Relaxed structures: F-43m AlAs(110) on P21/m Bi2In4S9(001)

2 cells of AlAs(110) on 1 of Bi2In4S9(001), with [1-10] along [010]; the film is strained by −1.8% and −2.1% in the plane and +1.2% along its normal. The learned potential PET-MAD placed the film on the substrate, for up to three pairs of terminations. DFT then relaxed up to 6 Å on each side of the interface, with the rest of the substrate held and the rest of the film rigid, and the same atoms of each slab alone.

The interface (18 Al, 18 As, 8 Bi, 16 In and 36 S atoms), relaxed in r2SCAN+rVV10:
96
Lattice="3.9248 0 0 0 11.127 0 0 0 64" pbc="T T F"
S 2.934 2.212 7.399
S 0.987 8.761 7.915
In 0.974 3.622 8.282
S 2.939 5.414 8.698
Bi 0.988 0.069 8.815
In 2.947 7.975 9.515
S 2.95 10.498 10.474
S 0.979 2.996 10.758
In 2.941 4.548 11.143
S 0.984 7.207 11.064
Bi 0.981 10.96 13.189
S 2.944 1.674 13.534
S 2.944 5.205 13.519
In 0.981 6.854 13.561
S 2.944 8.853 13.911
S 0.981 10.969 15.777
In 2.944 1.841 16.127
S 0.981 3.49 16.169
S 0.981 7.021 16.154
Bi 2.944 8.863 16.5
In 0.981 4.766 18.254
S 2.944 0.719 18.373
S 2.944 6.057 19.043
S 0.981 9.226 19.896
In 0.981 0.733 19.979
S 0.981 3.285 20.367
In 2.944 4.758 21.391
Bi 2.944 8.914 21.697
S 2.944 0.433 21.872
S 0.981 6.323 22.214
S 2.944 3.588 23.673
S 0.981 9.478 24.015
Bi 0.981 0.997 24.19
In 0.981 5.153 24.495
S 2.944 6.626 25.52
In 2.944 9.178 25.907
S 2.944 0.685 25.991
S 0.981 3.854 26.844
S 0.981 9.192 27.514
In 2.944 5.145 27.633
Bi 0.981 1.049 29.387
S 2.944 2.89 29.732
S 2.944 6.421 29.718
In 0.981 8.07 29.76
S 2.944 10.069 30.11
S 0.981 1.058 31.975
In 2.944 3.057 32.325
S 0.981 4.706 32.367
S 0.981 8.237 32.353
Bi 2.944 10.078 32.698
In 0.863 6.04 34.429
S 3.09 1.912 34.553
S 2.824 7.192 35.334
S 1.404 10.395 35.778
In 1.165 1.871 36.116
S 0.787 4.373 36.483
Bi 3.305 9.869 37.531
In 2.595 5.498 37.842
S 3.543 1.394 38.115
S 0.486 7.143 38.406
Al 0.151 2.567 40.064
As 2.145 4.019 40.056
As 2.119 9.592 40.212
Al 0.181 8.162 40.408
As 0.235 1.261 42.141
Al 2.145 5.282 42.176
Al 2.197 10.967 42.189
As 0.183 6.688 42.294
Al 0.205 2.56 44.22
As 2.165 3.968 44.233
As 2.167 9.574 44.211
Al 0.202 8.142 44.251
As 0.206 1.203 46.258
Al 2.167 5.348 46.258
As 0.206 6.767 46.258
Al 2.167 10.911 46.258
Al 0.205 2.566 48.286
As 2.168 3.985 48.286
Al 0.205 8.13 48.286
As 2.168 9.549 48.286
As 0.206 1.203 50.315
Al 2.167 5.348 50.315
As 0.206 6.767 50.315
Al 2.167 10.911 50.315
Al 0.207 2.588 52.314
Al 0.207 8.151 52.314
As 2.17 4.017 52.366
As 2.17 9.581 52.366
As 0.21 1.201 54.333
As 0.21 6.765 54.333
Al 2.173 5.337 54.47
Al 2.173 10.9 54.47
Al 0.204 3.012 55.923
Al 0.204 8.576 55.923
As 2.168 4.178 56.632
As 2.168 9.741 56.632

The strained slab of F-43m AlAs(110) alone (18 Al and 18 As atoms), relaxed in r2SCAN+rVV10:
36
Lattice="3.9248 0 0 0 11.127 0 0 0 30.24" pbc="T T F"
As 2.171 4.176 6.76
As 2.171 9.739 6.759
Al 0.208 2.996 7.46
Al 0.209 8.559 7.459
Al 2.171 5.33 8.933
Al 2.172 10.893 8.933
As 0.209 1.198 9.06
As 0.209 6.761 9.06
As 2.172 4.015 11.034
As 2.172 9.579 11.034
Al 0.209 2.582 11.086
Al 0.209 8.145 11.086
As 0.209 1.204 13.09
Al 2.171 5.348 13.09
As 0.209 6.767 13.09
Al 2.171 10.912 13.09
Al 0.208 2.567 15.119
As 2.172 3.985 15.119
Al 0.208 8.13 15.119
As 2.172 9.549 15.119
As 0.209 1.204 17.147
Al 2.171 5.348 17.147
As 0.209 6.767 17.147
Al 2.171 10.912 17.147
Al 0.21 2.588 19.147
Al 0.21 8.152 19.147
As 2.173 4.018 19.198
As 2.173 9.581 19.198
As 0.213 1.202 21.165
As 0.213 6.765 21.165
Al 2.177 5.337 21.302
Al 2.177 10.9 21.302
Al 0.207 3.013 22.755
Al 0.207 8.576 22.755
As 2.171 4.178 23.465
As 2.171 9.742 23.465

The interface (18 Al, 18 As, 8 Bi, 16 In and 36 S atoms), relaxed in r2SCAN+rVV10:
96
Lattice="3.9248 0 0 0 11.127 0 0 0 64" pbc="T T F"
S 2.253 0.038 6.925
S 3.44 3.932 7.347
In 1.527 2.415 7.371
In 0.333 10.594 8.574
S 0.827 8.088 8.683
S 0.979 1.736 9.716
In 3.086 3.481 10.192
Bi 2.799 7.756 10.526
S 2.897 10.298 10.759
S 1.104 5.033 10.883
S 2.944 2.372 12.5
S 0.981 8.262 12.842
Bi 0.981 10.908 13.017
In 0.981 3.938 13.322
S 2.944 5.41 14.347
In 2.944 7.962 14.734
S 2.944 10.596 14.818
S 0.981 2.639 15.671
S 0.981 7.976 16.341
In 2.944 3.929 16.46
Bi 0.981 10.96 18.214
S 2.944 5.205 18.545
S 2.944 1.674 18.559
In 0.981 6.854 18.587
S 2.944 8.853 18.937
S 0.981 10.969 20.802
In 2.944 1.841 21.152
S 0.981 3.49 21.195
S 0.981 7.021 21.18
Bi 2.944 8.863 21.525
In 0.981 4.766 23.279
S 2.944 0.719 23.398
S 2.944 6.057 24.068
S 0.981 9.226 24.921
In 0.981 0.733 25.005
S 0.981 3.285 25.393
In 2.944 4.758 26.417
Bi 2.944 8.914 26.722
S 2.944 0.433 26.897
S 0.981 6.323 27.239
S 2.944 3.588 28.698
S 0.981 9.478 29.04
Bi 0.981 0.997 29.215
In 0.981 5.153 29.521
S 2.944 6.626 30.545
In 2.944 9.178 30.933
S 2.944 0.685 31.017
S 0.981 3.854 31.87
S 0.981 9.192 32.539
In 2.944 5.145 32.658
S 2.964 6.332 34.732
In 1.008 8.009 34.674
S 2.93 10.135 35.399
Bi 0.978 0.936 35.883
S 2.929 2.826 36.303
S 0.976 7.607 37.148
Bi 2.936 9.142 38.027
S 0.973 0.146 38.457
In 2.921 3.474 38.661
S 0.958 4.986 38.787
Al 0.963 0.774 40.647
As 2.923 7.663 40.59
Al 0.961 6.256 40.67
As 2.925 2.121 40.839
Al 2.924 8.994 42.617
As 0.961 10.426 42.604
As 0.962 4.94 42.73
Al 2.924 3.542 42.8
Al 0.961 0.663 44.672
As 2.924 2.088 44.741
Al 0.961 6.303 44.738
As 2.924 7.718 44.709
Al 2.923 3.489 46.742
As 0.962 4.908 46.742
Al 2.923 9.052 46.742
As 0.962 10.472 46.742
Al 0.96 0.707 48.771
As 2.924 2.126 48.771
Al 0.96 6.271 48.771
As 2.924 7.69 48.771
Al 2.923 3.489 50.799
As 0.962 4.908 50.799
Al 2.923 9.052 50.799
As 0.962 10.472 50.799
Al 0.963 0.729 52.799
Al 0.963 6.293 52.799
As 2.925 2.159 52.85
As 2.925 7.722 52.85
As 0.966 4.906 54.817
As 0.966 10.47 54.817
Al 2.929 3.478 54.954
Al 2.929 9.041 54.954
Al 0.959 1.154 56.407
Al 0.959 6.717 56.407
As 2.923 2.319 57.117
As 2.923 7.882 57.117

The interface (18 Al, 18 As, 8 Bi, 16 In and 36 S atoms), relaxed in r2SCAN+rVV10:
96
Lattice="3.9248 0 0 0 11.127 0 0 0 69.12" pbc="T T F"
Bi 0.971 10.991 7.013
S 2.934 1.51 7.375
S 0.973 10.216 9.378
In 2.935 0.742 10.279
S 0.974 2.454 10.301
S 2.941 10.638 12.438
In 0.979 3.542 12.471
S 2.941 4.879 13.136
S 0.98 8.017 14.053
In 0.979 10.613 14.065
S 0.981 2.07 14.499
In 2.944 3.542 15.523
Bi 2.944 7.698 15.829
S 2.944 10.344 16.004
S 0.981 5.108 16.346
S 2.944 2.372 17.805
S 0.981 8.262 18.147
Bi 0.981 10.908 18.322
In 0.981 3.938 18.627
S 2.944 5.41 19.651
In 2.944 7.962 20.039
S 2.944 10.596 20.123
S 0.981 2.639 20.976
S 0.981 7.976 21.646
In 2.944 3.929 21.765
Bi 0.981 10.96 23.519
S 2.944 5.205 23.85
S 2.944 1.674 23.864
In 0.981 6.854 23.892
S 2.944 8.853 24.242
S 0.981 10.969 26.107
In 2.944 1.841 26.457
S 0.981 3.49 26.499
S 0.981 7.021 26.485
Bi 2.944 8.863 26.83
In 0.981 4.766 28.584
S 2.944 0.719 28.703
S 2.944 6.057 29.373
S 0.981 9.226 30.226
In 0.981 0.733 30.31
S 0.981 3.285 30.698
In 2.944 4.758 31.722
Bi 2.944 8.914 32.027
S 2.944 0.433 32.202
S 0.981 6.323 32.544
S 2.944 3.588 34.003
S 0.981 9.478 34.345
Bi 0.981 0.997 34.52
In 0.981 5.153 34.826
S 2.946 6.691 35.809
S 2.946 0.714 36.294
In 2.954 9.252 36.271
S 0.985 3.87 37.216
In 2.947 5.224 37.849
S 0.995 9.287 37.918
S 2.962 6.283 40.041
In 1.012 8.011 40.008
S 2.997 9.501 41.11
S 1.03 6.938 43.358
Bi 2.995 8.692 43.512
As 3.024 4.856 45.489
As 3.07 11.067 45.537
Al 1.061 6.227 45.645
Al 1.107 1.101 46.205
As 1.086 8.05 47.432
Al 3.051 9.518 47.529
Al 3.041 4.064 47.733
As 1.081 2.664 47.957
Al 1.088 6.846 49.642
As 3.05 5.427 49.748
As 3.045 10.808 49.655
Al 1.083 1.108 49.797
As 1.085 2.565 51.742
Al 3.046 3.984 51.742
As 1.085 8.128 51.742
Al 3.046 9.547 51.742
Al 1.084 1.202 53.771
As 3.048 5.346 53.771
Al 1.084 6.765 53.771
As 3.048 10.91 53.771
As 1.085 2.565 55.799
Al 3.046 3.984 55.799
As 1.085 8.128 55.799
Al 3.046 9.547 55.799
Al 1.086 1.18 57.799
Al 1.086 6.743 57.799
As 3.049 5.314 57.85
As 3.049 10.877 57.85
As 1.089 2.566 59.817
As 1.089 8.13 59.817
Al 3.053 3.995 59.954
Al 3.053 9.558 59.954
Al 1.083 0.755 61.407
Al 1.083 6.319 61.407
As 3.047 5.154 62.117
As 3.047 10.717 62.117
